BaRaSe2 (P4/mmm)

This crystal was built from RaTe (Fm-3m; itself a constructed crystal) by replacing Te by Se, then making a 1 + 1 superlattice of Ra and Ba (110) planes.

The geometry is from r2SCAN (our DFT code, 540 eV cutoff) under symmetry constraints. Single-point runs followed with the hybrid HSE06 (our DFT code). Values from PBEsol (our DFT code) and PBEsol+SOC (VASP) follow a separate relaxation.

Computing times, on virtual CPUs of a shared AMD EPYC server
Method | k-points | One run
r2SCAN (our DFT code) | 6×6×4 | 31 s on 1 CPU
PBEsol (our DFT code) | 6×6×4 | 24 s on 1 CPU
PBEsol+SOC (VASP) | 6×6×4 | not given
LAK (VASP) | 6×6×4 | not given
HSE06 (our DFT code) | 3×3×2 | 29 s on 1 CPU
DD-r2SCANH (VASP) | 3×3×2 | not given
One run is the wall time to compute the 4-atom cell from scratch, at fixed geometry with those k-points, plus any analysis of its bands, orbitals and charges, which differs between methods. One run of DD-r2SCANH (VASP) leaves out the run for its permittivity.

Band gap (eV): r2SCAN gives 2.47, HSE06 gives 2.91, PBEsol gives 1.92, PBEsol+SOC gives 1.67
Formation energy (eV/atom): r2SCAN gives −2.310, PBEsol gives −1.984, PBEsol+SOC gives −1.975
Volume per atom (Å³): r2SCAN gives 38.49, PBEsol gives 36.82, PBEsol+SOC gives 36.80
Mean static permittivity: r2SCAN gives 12.8, PBEsol gives 14.5
Bulk modulus (GPa): PBEsol gives 39, PBEsol+SOC gives 39
Harmonic-mean hole mass (m_e): r2SCAN gives 0.53
Long-wavelength refractive index: r2SCAN gives 2.16, PBEsol gives 2.32
Shear modulus (GPa): PBEsol gives 21, PBEsol+SOC gives 21

In r2SCAN the gap is direct in this ordered cell; the valence edge is mainly Se p; the conduction edge is mainly Ba d and Ra d. The hybrid DD-r2SCANH in the program VASP disagrees on the band gap, giving 3.65 eV.

At 0 K, r2SCAN finds no imaginary vibration at the zone centre.

The crystal is tetragonal (P4/mmm). Its primitive cell in POSCAR format:
BaRaSe2
1.0
0 0 4.7747
4.7747 0 0
0 6.7526 0
Se Ba Ra
2 1 1
Direct
0 0 0.5
0.5 0.5 0
0 0 0
0.5 0.5 0.5

Ba has 6 Se at 3.38 Å; Ra has 6 Se at 3.38 Å.